Relaxed structures: Tl2BiAsTe4

One point defect at a time was put into Tl2BiAsTe4: Tl vacancy (site 1 of 2); Tl vacancy (site 2 of 2); O interstitial. The perfect cell has 32 atoms. Its lattice was held, and the atoms relaxed.

Tl2BiAsTe4 (P2/m), relaxed in r2SCAN:
{"group": "P2/m", "cell": {"a": 7.679, "b": 4.414, "c": 8.296, "beta": 108.11}, "sites": [["As", "1g", 0.5, 0, 0.5], ["Bi", "1f", 0, 0.5, 0.5], ["Te", "2m", 0.2576, 0, 0.7159], ["Te", "2n", 0.2803, 0.5, 0.2939], ["Tl", "1a", 0, 0, 0], ["Tl", "1e", 0.5, 0.5, 0]]}

Tl2BiAsTe4 (P2/m), relaxed in r2SCAN+rVV10:
{"group": "P2/m", "cell": {"a": 7.63, "b": 4.392, "c": 8.176, "beta": 108.23}, "sites": [["As", "1g", 0.5, 0, 0.5], ["Bi", "1f", 0, 0.5, 0.5], ["Te", "2m", 0.2582, 0, 0.7192], ["Te", "2n", 0.2792, 0.5, 0.2908], ["Tl", "1a", 0, 0, 0], ["Tl", "1e", 0.5, 0.5, 0]]}

A neutral Tl vacancy (site 1 of 2) in Tl2BiAsTe4 (P2/m), 32-atom cell, relaxed in r2SCAN:
{"group": "C2/m", "cell": {"a": 15.358, "b": 17.655, "c": 9.391, "beta": 122.9}, "sites": [["As", "2c", 0, 0, 0.5], ["As", "2d", 0, 0.5, 0.5], ["As", "4h", 0, 0.2265, 0.5], ["Bi", "8j", 0.2393, 0.3758, 0.4922], ["Te", "4i", 0.2276, 0.5, 0.7148], ["Te", "4i", 0.231, 0, 0.7176], ["Te", "8j", 0.0038, 0.3773, 0.2857], ["Te", "8j", 0.0077, 0.1216, 0.2948], ["Te", "8j", 0.2306, 0.2484, 0.7186], ["Tl", "2b", 0, 0.5, 0], ["Tl", "4g", 0, 0.2577, 0], ["Tl", "8j", 0.2487, 0.1242, 0.0013]]}

A neutral Tl vacancy (site 1 of 2) in Tl2BiAsTe4 (P2/m), 32-atom cell, relaxed in PBEsol:
{"group": "C2/m", "cell": {"a": 15.221, "b": 17.47, "c": 9.145, "beta": 123.65}, "sites": [["As", "2c", 0, 0, 0.5], ["As", "2d", 0, 0.5, 0.5], ["As", "4h", 0, 0.239, 0.5], ["Bi", "8j", 0.2456, 0.3753, 0.498], ["Te", "4i", 0.2291, 0.5, 0.7199], ["Te", "4i", 0.231, 0, 0.7217], ["Te", "8j", 0.0022, 0.3749, 0.2856], ["Te", "8j", 0.005, 0.1243, 0.29], ["Te", "8j", 0.2311, 0.2491, 0.724], ["Tl", "2b", 0, 0.5, 0], ["Tl", "4g", 0, 0.2528, 0], ["Tl", "8j", 0.2487, 0.1236, 0.0011]]}

A neutral Tl vacancy (site 1 of 2) in Tl2BiAsTe4 (P2/m), 32-atom cell, relaxed in r2SCAN+rVV10:
{"group": "C2/m", "cell": {"a": 15.26, "b": 17.567, "c": 9.275, "beta": 123.15}, "sites": [["As", "2c", 0, 0, 0.5], ["As", "2d", 0, 0.5, 0.5], ["As", "4h", 0, 0.2289, 0.5], ["Bi", "8j", 0.2407, 0.3756, 0.4936], ["Te", "4i", 0.2298, 0.5, 0.7187], ["Te", "4i", 0.2322, 0, 0.7206], ["Te", "8j", 0.0029, 0.3762, 0.2844], ["Te", "8j", 0.0069, 0.1217, 0.2909], ["Te", "8j", 0.2316, 0.2486, 0.7217], ["Tl", "2b", 0, 0.5, 0], ["Tl", "4g", 0, 0.256, 0], ["Tl", "8j", 0.2489, 0.1241, 0.001]]}

A neutral Tl vacancy (site 2 of 2) in Tl2BiAsTe4 (P2/m), 32-atom cell, relaxed in r2SCAN:
{"group": "C2/m", "cell": {"a": 15.358, "b": 17.655, "c": 9.391, "beta": 122.9}, "sites": [["As", "8j", 0.2387, 0.1193, 0.4851], ["Bi", "2c", 0, 0, 0.5], ["Bi", "2d", 0, 0.5, 0.5], ["Bi", "4h", 0, 0.2483, 0.5], ["Te", "4i", 0.2423, 0, 0.7023], ["Te", "4i", 0.2473, 0.5, 0.7049], ["Te", "8j", 0.0112, 0.3746, 0.2745], ["Te", "8j", 0.024, 0.1227, 0.2817], ["Te", "8j", 0.245, 0.2517, 0.7143], ["Tl", "2b", 0, 0.5, 0], ["Tl", "4g", 0, 0.2529, 0], ["Tl", "8j", 0.2445, 0.3708, 0.9912]]}

A neutral Tl vacancy (site 2 of 2) in Tl2BiAsTe4 (P2/m), 32-atom cell, relaxed in PBEsol:
{"group": "C2/m", "cell": {"a": 15.221, "b": 17.47, "c": 9.145, "beta": 123.65}, "sites": [["As", "8j", 0.2499, 0.1227, 0.4968], ["Bi", "2c", 0, 0, 0.5], ["Bi", "2d", 0, 0.5, 0.5], ["Bi", "4h", 0, 0.2426, 0.5], ["Te", "4i", 0.2462, 0, 0.7111], ["Te", "4i", 0.2484, 0.5, 0.7112], ["Te", "8j", 0.0169, 0.374, 0.2764], ["Te", "8j", 0.0211, 0.1218, 0.2741], ["Te", "8j", 0.2465, 0.2509, 0.7137], ["Tl", "2b", 0, 0.5, 0], ["Tl", "4g", 0, 0.2502, 0], ["Tl", "8j", 0.2488, 0.1252, 0.002]]}

A neutral Tl vacancy (site 2 of 2) in Tl2BiAsTe4 (P2/m), 32-atom cell, relaxed in r2SCAN+rVV10:
{"group": "C2/m", "cell": {"a": 15.26, "b": 17.567, "c": 9.275, "beta": 123.15}, "sites": [["As", "8j", 0.2416, 0.1204, 0.487], ["Bi", "2c", 0, 0, 0.5], ["Bi", "2d", 0, 0.5, 0.5], ["Bi", "4h", 0, 0.246, 0.5], ["Te", "4i", 0.2441, 0, 0.7065], ["Te", "4i", 0.2486, 0.5, 0.7103], ["Te", "8j", 0.0134, 0.3743, 0.275], ["Te", "8j", 0.0217, 0.1219, 0.276], ["Te", "8j", 0.2459, 0.2511, 0.7151], ["Tl", "2b", 0, 0.5, 0], ["Tl", "4g", 0, 0.2525, 0], ["Tl", "8j", 0.2462, 0.3725, 0.994]]}

A neutral O interstitial in Tl2BiAsTe4 (P2/m), 32-atom cell, relaxed in r2SCAN:
33
Lattice="5.1084 0 7.8796 -7.6789 8.8275 0.008 -7.6789 -8.8275 0.008" pbc="T T T"
Tl -11.256 -2.207 0.111
Tl -7.855 -4.258 0.168
Tl -7.855 -0.156 0.168
O -8.893 -2.207 1.075
Te -2.654 -4.456 2.21
Te -2.654 0.042 2.21
Te -6.301 6.621 2.206
Te -5.991 -2.207 2.312
Te -6.383 -6.583 2.379
Te -10.654 0.245 2.381
Te -6.383 2.169 2.379
Te -2.975 4.169 2.373
Bi -9.041 -2.207 3.229
As -4.834 -4.216 3.81
Bi -1.088 -2.207 3.804
As -4.834 -0.198 3.81
As -5.145 -8.43 4.062
As -5.145 4.016 4.062
Bi -8.883 2.147 4.185
Bi -1.204 2.267 4.177
Te -3.9 -2.207 5.498
Te -3.942 6.621 5.543
Te -4.016 -6.595 5.728
Te -7.666 -4.309 5.732
Te -7.666 -0.105 5.732
Te -4.016 2.182 5.728
Te -0.032 -4.338 5.812
Te -0.032 -0.076 5.812
Tl 1.553 -2.207 7.747
Tl -10.149 -0.242 7.7
Tl 1.096 2.24 7.744
Tl -2.47 4.656 7.692
Tl -6.583 2.174 7.752

A neutral O interstitial in Tl2BiAsTe4 (P2/m), 32-atom cell, relaxed in PBEsol:
33
Lattice="5.0691 0 7.611 -7.6103 8.7348 0.0016 -7.6103 -8.7348 0.0016" pbc="T T T"
Tl -7.743 -4.247 0.124
Tl -11.161 -2.184 0.107
Tl -7.743 -0.121 0.124
O -8.797 -2.184 0.925
Te -2.675 -4.443 2.08
Te -2.675 0.076 2.08
Te -5.914 -2.184 2.208
Te -10.535 0.235 2.225
Te -2.925 4.133 2.223
Te -6.167 6.551 2.212
Te -6.263 -6.564 2.277
Te -6.263 2.196 2.277
Bi -8.871 -2.184 3.104
Bi -1.25 -2.184 3.648
As -4.989 -4.319 3.802
As -4.989 -0.049 3.802
As 2.461 0.096 3.947
As -5.149 4.271 3.948
Bi -8.84 2.146 3.955
Bi -1.23 2.221 3.953
Te -3.905 -2.184 5.335
Te -3.826 6.551 5.352
Te -3.989 -6.571 5.534
Te -7.476 -4.226 5.454
Te -7.476 -0.141 5.454
Te -3.989 2.204 5.534
Te 0.028 -0.103 5.598
Te -7.583 4.471 5.599
Tl 1.575 -2.184 7.534
Tl -6.508 2.154 7.473
Tl 1.103 2.213 7.471
Tl -10.045 -0.091 7.576
Tl -2.435 4.458 7.574

A neutral O interstitial in Tl2BiAsTe4 (P2/m), 32-atom cell, relaxed in r2SCAN+rVV10:
33
Lattice="5.0779 0 7.7616 -7.63 8.7833 0.0058 -7.63 -8.7833 0.0058" pbc="T T T"
Tl -11.191 -2.196 0.104
Tl -7.808 -4.258 0.151
Tl -7.808 -0.134 0.151
O -8.83 -2.196 1.019
Te -2.641 -4.448 2.144
Te -2.641 0.057 2.144
Te -5.94 -2.196 2.235
Te -6.225 6.587 2.204
Te -6.345 -6.574 2.318
Te -10.578 0.24 2.32
Te -6.345 2.183 2.318
Te -2.948 4.152 2.314
Bi -8.947 -2.196 3.177
Bi -1.117 -2.196 3.739
As -4.847 -4.227 3.769
As -4.847 -0.164 3.769
As -5.136 -8.477 4.013
As -5.136 4.086 4.013
Bi -8.845 2.134 4.106
Bi -1.215 2.258 4.1
Te -3.886 -2.196 5.426
Te -3.887 6.587 5.461
Te -7.581 -4.273 5.628
Te -7.581 -0.119 5.628
Te -4.003 -6.576 5.655
Te -0.017 -4.304 5.737
Te -0.017 -0.088 5.737
Te -4.003 2.185 5.655
Tl 1.574 -2.196 7.645
Tl -10.064 -0.194 7.64
Tl -6.546 2.159 7.644
Tl 1.084 2.233 7.638
Tl -2.434 4.585 7.634
